Relaxed surfaces of Sr2Ba2FeNiMo2O12 (Pmmm)

Miller indices refer to the conventional cell with roughly a = 5.6 Å, b = 5.6 Å, c = 8.0 Å. A slab's termination, or an adsorbate's site, needn't be the most stable one. Unless it was free, the lattice is the bulk crystal's, which may come from another functional.

A (101) slab with O added as an adsorbate (8 Ba, 4 Fe, 8 Mo, 4 Ni, 49 O and 8 Sr atoms, net moment 11.1 μB), relaxed in RPBE with the first 58 atoms held:
81
Lattice="9.9388 0 0 0 11.48 0 0 0 25.18" pbc="T T F"
Fe 9.902 11.445 7.272
Ni 4.839 8.741 7.443
O 3.719 10.155 7.624
O 8.881 1.45 7.699
Ba 6.596 5.682 7.674
O 4.233 6.986 7.655
O 1.665 0.33 7.757
O 9.178 4.152 7.793
O 4.002 4.298 7.846
O 1.715 5.903 7.806
O 9.065 9.898 7.775
Ba 6.558 0.099 7.894
O 6.674 2.96 8.004
O 8.946 7.199 7.97
O 6.611 8.586 8.01
O 4.159 1.36 8.052
Sr 1.778 2.861 8.072
Sr 1.552 8.552 8.111
Mo 3.264 5.734 8.689
Mo 8.314 2.969 8.813
Mo 3.305 0.019 8.958
Mo 8.23 8.5 9.014
O 9.891 2.76 10.046
O 2.511 4.39 10.017
O 5.08 5.704 10.001
O 2.674 7.216 10.001
O 2.356 10.093 10.03
O 4.85 11.185 10.023
O 7.393 1.413 10.148
Sr 4.973 2.965 10.067
O 7.615 4.256 10.107
O 9.867 8.62 10.093
O 2.531 1.369 10.165
Ba 0.039 5.723 10.165
O 7.466 10.009 10.215
O 7.519 7.245 10.279
Ba 9.921 11.467 10.432
Sr 4.961 8.554 10.479
Fe 6.494 5.734 11.326
Ni 1.658 8.599 11.316
Ni 1.628 2.859 11.364
Fe 6.73 11.474 11.354
Sr 8.263 2.814 12.201
Ba 3.304 5.727 12.248
O 5.705 1.505 12.401
O 5.759 4.269 12.465
O 0.755 7.109 12.515
O 5.831 7.153 12.532
Ba 3.247 11.463 12.515
O 3.357 2.88 12.587
O 0.929 4.353 12.65
O 3.333 8.5 12.634
Sr 8.252 8.705 12.613
O 5.61 9.996 12.573
O 0.611 1.476 12.679
O 8.374 5.445 12.657
O 0.774 10.13 12.663
O 8.144 11.444 12.679
Mo 4.99 2.802 13.649
Mo 9.931 5.749 13.703
Mo 4.865 8.654 13.903
Mo 0.041 0.024 13.983
O 6.659 2.839 14.632
Sr 1.485 8.619 14.626
O 4.338 4.363 14.707
O 1.739 6.137 14.746
O 9.118 7.091 14.651
O 6.516 8.648 14.685
O 4.261 1.586 14.779
Sr 1.802 2.826 14.812
Ba 6.649 5.849 14.809
O 9.196 10.077 14.808
O 1.59 0.133 14.873
O 4.244 7.121 14.94
O 4.047 9.887 14.898
O 9.03 1.277 15.037
Ba 6.619 11.416 14.959
O 9.543 4.426 15.064
Ni 8.408 3.023 15.245
Fe 3.216 5.562 15.602
O 2.563 4.461 16.679

A (101) slab with CO added as an adsorbate (8 Ba, 1 C, 4 Fe, 8 Mo, 4 Ni, 49 O and 8 Sr atoms, net moment 12.6 μB), relaxed in RPBE with the first 58 atoms held:
82
Lattice="9.9388 0 0 0 11.48 0 0 0 25.18" pbc="T T F"
Fe 9.902 11.445 7.272
Ni 4.839 8.741 7.443
O 3.719 10.155 7.624
O 8.881 1.45 7.699
Ba 6.596 5.682 7.674
O 4.233 6.986 7.655
O 1.665 0.33 7.757
O 9.178 4.152 7.793
O 4.002 4.298 7.846
O 1.715 5.903 7.806
O 9.065 9.898 7.775
Ba 6.558 0.099 7.894
O 6.674 2.96 8.004
O 8.946 7.199 7.97
O 6.611 8.586 8.01
O 4.159 1.36 8.052
Sr 1.778 2.861 8.072
Sr 1.552 8.552 8.111
Mo 3.264 5.734 8.689
Mo 8.314 2.969 8.813
Mo 3.305 0.019 8.958
Mo 8.23 8.5 9.014
O 9.891 2.76 10.046
O 2.511 4.39 10.017
O 5.08 5.704 10.001
O 2.674 7.216 10.001
O 2.356 10.093 10.03
O 4.85 11.185 10.023
O 7.393 1.413 10.148
Sr 4.973 2.965 10.067
O 7.615 4.256 10.107
O 9.867 8.62 10.093
O 2.531 1.369 10.165
Ba 0.039 5.723 10.165
O 7.466 10.009 10.215
O 7.519 7.245 10.279
Ba 9.921 11.467 10.432
Sr 4.961 8.554 10.479
Fe 6.494 5.734 11.326
Ni 1.658 8.599 11.316
Ni 1.628 2.859 11.364
Fe 6.73 11.474 11.354
Sr 8.263 2.814 12.201
Ba 3.304 5.727 12.248
O 5.705 1.505 12.401
O 5.759 4.269 12.465
O 0.755 7.109 12.515
O 5.831 7.153 12.532
Ba 3.247 11.463 12.515
O 3.357 2.88 12.587
O 0.929 4.353 12.65
O 3.333 8.5 12.634
Sr 8.252 8.705 12.613
O 5.61 9.996 12.573
O 0.611 1.476 12.679
O 8.374 5.445 12.657
O 0.774 10.13 12.663
O 8.144 11.444 12.679
Mo 5.023 2.757 13.672
Mo 9.873 5.67 13.752
Mo 4.91 8.722 13.876
Mo 0.039 0.048 14.016
O 6.688 2.911 14.543
Sr 1.668 2.852 14.588
Sr 1.433 8.536 14.563
O 9.127 7.078 14.665
O 6.55 8.681 14.676
O 4.36 1.479 14.753
Ba 6.68 5.795 14.841
O 1.6 0.187 14.872
O 9.058 1.367 14.946
O 4.194 4.175 14.912
O 9.369 4.289 14.908
O 4.07 9.909 14.893
O 9.201 10.104 14.852
O 1.612 5.91 14.958
O 4.31 7.19 14.978
Ba 6.701 11.444 15.069
Fe 3.333 5.696 15.451
Ni 8.19 2.949 15.887
C 7.667 3.053 17.533
O 7.315 3.097 18.649

A (101) slab (8 Ba, 4 Fe, 8 Mo, 4 Ni, 48 O and 8 Sr atoms, net moment 11.7 μB), relaxed in RPBE with the first 58 atoms held:
80
Lattice="9.9388 0 0 0 11.48 0 0 0 25.18" pbc="T T F"
Fe 9.902 11.445 7.272
Ni 4.839 8.741 7.443
O 3.719 10.155 7.624
O 8.881 1.45 7.699
Ba 6.596 5.682 7.674
O 4.233 6.986 7.655
O 1.665 0.33 7.757
O 9.178 4.152 7.793
O 4.002 4.298 7.846
O 1.715 5.903 7.806
O 9.065 9.898 7.775
Ba 6.558 0.099 7.894
O 6.674 2.96 8.004
O 8.946 7.199 7.97
O 6.611 8.586 8.01
O 4.159 1.36 8.052
Sr 1.778 2.861 8.072
Sr 1.552 8.552 8.111
Mo 3.264 5.734 8.689
Mo 8.314 2.969 8.813
Mo 3.305 0.019 8.958
Mo 8.23 8.5 9.014
O 9.891 2.76 10.046
O 2.511 4.39 10.017
O 5.08 5.704 10.001
O 2.674 7.216 10.001
O 2.356 10.093 10.03
O 4.85 11.185 10.023
O 7.393 1.413 10.148
Sr 4.973 2.965 10.067
O 7.615 4.256 10.107
O 9.867 8.62 10.093
O 2.531 1.369 10.165
Ba 0.039 5.723 10.165
O 7.466 10.009 10.215
O 7.519 7.245 10.279
Ba 9.921 11.467 10.432
Sr 4.961 8.554 10.479
Fe 6.494 5.734 11.326
Ni 1.658 8.599 11.316
Ni 1.628 2.859 11.364
Fe 6.73 11.474 11.354
Sr 8.263 2.814 12.201
Ba 3.304 5.727 12.248
O 5.705 1.505 12.401
O 5.759 4.269 12.465
O 0.755 7.109 12.515
O 5.831 7.153 12.532
Ba 3.247 11.463 12.515
O 3.357 2.88 12.587
O 0.929 4.353 12.65
O 3.333 8.5 12.634
Sr 8.252 8.705 12.613
O 5.61 9.996 12.573
O 0.611 1.476 12.679
O 8.374 5.445 12.657
O 0.774 10.13 12.663
O 8.144 11.444 12.679
Mo 4.997 2.76 13.666
Mo 9.919 5.76 13.722
Mo 4.908 8.709 13.868
Mo 0.019 11.473 13.993
Sr 1.737 2.817 14.568
O 9.069 7.104 14.627
Sr 1.5 8.599 14.608
O 4.279 1.461 14.712
O 6.618 2.844 14.664
O 6.549 8.698 14.676
Ba 6.669 5.839 14.785
O 9.225 10.032 14.831
O 1.566 0.167 14.875
O 4.164 4.158 14.906
O 1.619 6.055 14.924
O 4.045 9.894 14.886
O 8.983 1.236 15.031
O 4.34 7.191 14.982
Ba 6.624 11.419 15.007
O 9.489 4.417 15.052
Ni 8.386 2.994 15.242
Fe 3.325 5.705 15.409
